Relaxed crystal structures

KAu(CN)2 (R-3), relaxed in r2SCAN:
{"group": "R-3", "cell": {"a": 7.228, "c": 26.594}, "sites": [["K", "3a", 0, 0, 0], ["K", "6c", 0, 0, 0.3431], ["Au", "9d", 0.5, 0, 0.5], ["C", "18f", 0.3403, 0.0761, 0.0971], ["N", "18f", 0.3441, 0.024, 0.0559]]}

KLi(N3)2 (I4/mcm), relaxed in r2SCAN:
{"group": "I4/mcm", "cell": {"a": 6.981, "c": 10.024}, "sites": [["K", "4a", 0, 0, 0.25], ["Li", "4b", 0, 0.5, 0.25], ["N", "8h", 0.158, 0.658, 0], ["N", "16l", 0.1597, 0.6597, 0.117]]}

KLi(N3)2 (I4/mcm), relaxed in PBEsol:
{"group": "I4/mcm", "cell": {"a": 6.978, "c": 10.013}, "sites": [["K", "4a", 0, 0, 0.25], ["Li", "4b", 0, 0.5, 0.25], ["N", "8h", 0.1579, 0.6579, 0], ["N", "16l", 0.1594, 0.6594, 0.1177]]}

KLi(N3)2 (C2/m), relaxed in r2SCAN:
{"group": "C2/m", "cell": {"a": 5.179, "b": 4.53, "c": 9.904, "beta": 91.91}, "sites": [["Li", "2a", 0, 0, 0], ["K", "2c", 0, 0, 0.5], ["N", "4i", 0.306, 0, 0.123], ["N", "4i", 0.4089, 0, 0.2299], ["N", "4i", 0.5138, 0, 0.3367]]}

KLi(N3)2 (C2), relaxed in r2SCAN:
{"group": "C2", "cell": {"a": 4.902, "b": 4.899, "c": 10.01, "beta": 96.78}, "sites": [["Li", "2a", 0, 0.25, 0], ["K", "2b", 0, 0.0826, 0.5], ["N", "4c", 0.2857, 0.0147, 0.1177], ["N", "4c", 0.3783, 0.0526, 0.2298], ["N", "4c", 0.4694, 0.0877, 0.3421]]}

KLi(N3)2 (C2/m), relaxed in r2SCAN:
{"group": "C2/m", "cell": {"a": 9.765, "b": 3.548, "c": 6.796, "beta": 87.95}, "sites": [["Li", "2a", 0, 0, 0], ["K", "2d", 0, 0.5, 0.5], ["N", "4i", 0.6283, 0, 0.8659], ["N", "4i", 0.7414, 0, 0.8008], ["N", "4i", 0.8541, 0, 0.7347]]}

KLi(N3)2 (C2/c), relaxed in r2SCAN:
{"group": "I2/a", "cell": {"a": 9.895, "b": 6.987, "c": 6.923, "beta": 98.07}, "sites": [["K", "4e", 0.25, 0.0032, 0], ["Li", "4e", 0.25, 0.502, 0], ["N", "8f", 0.0013, 0.6599, 0.1573], ["N", "8f", 0.1148, 0.6616, 0.1268], ["N", "8f", 0.888, 0.661, 0.1903]]}
